Relaxed structures: Fm-3m CaF2(110) on F-43m CdTe(110)

3 cells of CaF2(110) on 2 of CdTe(110), with [1-1-2] along [001]; the film is strained by −1.8% and −1.8% in the plane and +1.7% along its normal. The learned potential PET-MAD placed the film on the substrate, for up to three pairs of terminations. DFT then relaxed up to 6 Å on each side of the interface, with the rest of the substrate held and the rest of the film rigid, and the same atoms of each slab alone.

The strained slab of Fm-3m CaF2(110) alone (30 Ca and 60 F atoms), relaxed in r2SCAN+rVV10:
90
Lattice="0 6.5269 0 -9.2304 0 0 0 0 30.72" pbc="T T F"
F -8.106 1.748 6.58
F -3.444 1.815 6.579
F -1.953 3.924 6.58
F -6.52 3.991 6.579
F -5.029 6.099 6.58
F -0.367 6.166 6.579
Ca -1.16 1.782 6.744
Ca -4.237 3.957 6.744
Ca -7.313 6.133 6.744
Ca -4.237 0.694 8.468
Ca -7.314 2.869 8.468
Ca -1.16 5.045 8.468
F -6.549 0.687 8.561
F -1.924 0.701 8.561
F -5.001 2.877 8.561
F -0.395 2.863 8.561
F -3.472 5.038 8.561
F -8.078 5.052 8.561
F -8.074 1.795 10.478
F -3.477 1.769 10.478
Ca -1.16 1.782 10.508
F -6.554 3.945 10.478
Ca -4.237 3.958 10.508
F -1.921 3.97 10.478
Ca -7.314 6.133 10.508
F -4.997 6.146 10.478
F -0.4 6.121 10.478
F -6.554 0.682 12.432
Ca -4.238 0.694 12.432
F -1.922 0.707 12.431
Ca -7.315 2.87 12.432
F -4.998 2.883 12.431
F -0.4 2.858 12.432
F -3.477 5.033 12.432
Ca -1.161 5.045 12.432
F -8.075 5.058 12.431
F -8.075 1.795 14.383
F -3.477 1.77 14.384
Ca -1.161 1.782 14.384
F -6.554 3.946 14.384
Ca -4.238 3.958 14.384
F -1.922 3.971 14.383
Ca -7.315 6.133 14.384
F -4.998 6.146 14.383
F -0.4 6.121 14.384
F -6.554 0.682 16.336
Ca -4.238 0.694 16.336
F -1.922 0.707 16.335
Ca -7.315 2.87 16.336
F -4.998 2.883 16.335
F -0.4 2.858 16.336
F -3.477 5.033 16.336
Ca -1.161 5.045 16.336
F -8.075 5.058 16.335
F -8.075 1.795 18.288
F -3.477 1.77 18.288
Ca -1.161 1.782 18.288
F -6.554 3.946 18.288
Ca -4.238 3.958 18.288
F -1.922 3.971 18.288
Ca -7.315 6.133 18.288
F -4.998 6.146 18.288
F -0.4 6.121 18.288
F -6.554 0.68 20.249
Ca -4.237 0.694 20.219
F -1.919 0.709 20.248
Ca -7.314 2.869 20.219
F -4.996 2.885 20.248
F -0.4 2.856 20.249
F -3.477 5.032 20.249
Ca -1.161 5.045 20.219
F -8.072 5.061 20.248
F -8.078 1.788 22.169
F -3.472 1.774 22.168
F -6.549 3.949 22.168
F -1.924 3.964 22.169
F -5.001 6.14 22.169
F -0.395 6.125 22.168
Ca -1.16 1.78 22.267
Ca -4.237 3.955 22.267
Ca -7.314 6.131 22.267
Ca -4.236 0.692 23.982
Ca -7.313 2.868 23.982
Ca -1.159 5.043 23.982
F -6.517 0.729 24.168
F -1.954 0.657 24.16
F -5.031 2.832 24.16
F -0.363 2.905 24.168
F -8.108 5.008 24.16
F -3.44 5.08 24.168
